Relaxed structures from a DFT study of AlH3Br adsorbed on W(110)

They can include metastable forms and reference structures, such as a clean host or a free molecule. Learned potentials proposed many of the starting structures, and made any amorphous part.

A slab (AlBrH3W64), relaxed in rev-vdW-DF2 with the first 32 atoms held:
69
Lattice="10.9878 0 0 -3.6626 10.3594 0 0 0 25" pbc="T T F"
W 0 0 6
W 2.747 0 6
W 5.494 0 6
W 8.241 0 6
W -0.916 2.59 6
W 1.831 2.59 6
W 4.578 2.59 6
W 7.325 2.59 6
W -1.831 5.18 6
W 0.916 5.18 6
W 3.663 5.18 6
W 6.41 5.18 6
W -2.747 7.769 6
W 0 7.769 6
W 2.747 7.769 6
W 5.494 7.769 6
W 0.916 1.295 8.243
W 3.663 1.295 8.243
W 6.41 1.295 8.243
W 9.156 1.295 8.243
W 0 3.885 8.243
W 2.747 3.885 8.243
W 5.494 3.885 8.243
W 8.241 3.885 8.243
W -0.916 6.475 8.243
W 1.831 6.475 8.243
W 4.578 6.475 8.243
W 7.325 6.475 8.243
W -1.831 9.064 8.243
W 0.916 9.064 8.243
W 3.663 9.064 8.243
W 6.41 9.064 8.243
W 0.016 0.013 10.47
W 8.258 0.003 10.487
W 1.832 2.589 10.495
W 4.583 2.584 10.488
W 7.323 2.592 10.486
W 10.068 2.596 10.493
W 0.908 5.181 10.493
W 3.656 5.161 10.47
W 6.4 5.186 10.496
W 9.152 5.183 10.49
W -0.003 7.771 10.486
W 2.75 7.753 10.487
W 5.482 7.778 10.475
W 8.231 7.777 10.496
W -0.908 10.357 10.488
W 1.844 10.351 10.495
W 0.918 1.298 12.645
W 9.154 1.313 12.641
W 2.745 3.881 12.645
W 1.814 6.471 12.641
W 3.668 1.291 12.655
W 6.404 1.31 12.664
W -0.003 3.887 12.662
W 5.5 3.866 12.659
W 8.239 3.894 12.661
W 4.576 6.445 12.714
W -0.925 6.473 12.661
W 7.336 6.467 12.659
W -1.812 9.064 12.659
W 0.9 9.064 12.664
W 3.622 9.093 12.723
W 6.436 9.076 12.714
H 4.498 6.382 14.525
H 3.572 9.128 14.544
H 6.47 9.171 14.525
Al 5.056 8.079 14.815
Br 5.209 7.971 17.077

A slab (AlBrH3W64), relaxed in rev-vdW-DF2 with the first 32 atoms held:
69
Lattice="10.9878 0 0 -3.6626 10.3594 0 0 0 25" pbc="T T F"
W 0 0 6
W 2.747 0 6
W 5.494 0 6
W 8.241 0 6
W -0.916 2.59 6
W 1.831 2.59 6
W 4.578 2.59 6
W 7.325 2.59 6
W -1.831 5.18 6
W 0.916 5.18 6
W 3.663 5.18 6
W 6.41 5.18 6
W -2.747 7.769 6
W 0 7.769 6
W 2.747 7.769 6
W 5.494 7.769 6
W 0.916 1.295 8.243
W 3.663 1.295 8.243
W 6.41 1.295 8.243
W 9.156 1.295 8.243
W 0 3.885 8.243
W 2.747 3.885 8.243
W 5.494 3.885 8.243
W 8.241 3.885 8.243
W -0.916 6.475 8.243
W 1.831 6.475 8.243
W 4.578 6.475 8.243
W 7.325 6.475 8.243
W -1.831 9.064 8.243
W 0.916 9.064 8.243
W 3.663 9.064 8.243
W 6.41 9.064 8.243
W 5.484 0.001 10.494
W 8.222 0.013 10.504
W 10.977 0.003 10.489
W -0.916 2.591 10.484
W 1.84 2.584 10.499
W 4.581 2.588 10.48
W 7.321 2.599 10.494
W -1.82 5.178 10.489
W 0.933 5.167 10.499
W 3.671 5.173 10.498
W 6.425 5.205 10.458
W -2.747 7.769 10.495
W 0.006 7.759 10.489
W 2.746 7.77 10.484
W 5.487 7.779 10.489
W -0.934 10.336 10.459
W 3.614 1.23 12.649
W 0.878 1.279 12.645
W 8.273 3.895 12.645
W 5.538 3.951 12.648
W 4.58 6.514 12.645
W 7.335 6.489 12.642
W -1.841 9.05 12.642
W 0.918 9.031 12.645
W 9.152 1.3 12.67
W 0 3.876 12.658
W -0.909 6.471 12.662
W 1.84 6.478 12.657
W 3.656 9.066 12.67
W 6.402 9.07 12.663
W 6.438 1.275 12.769
W 2.735 3.892 12.756
H 3.637 1.087 14.489
H 5.678 3.979 14.49
H 6.197 1.447 14.645
Al 4.703 2.503 14.634
Br 2.87 3.798 15.585
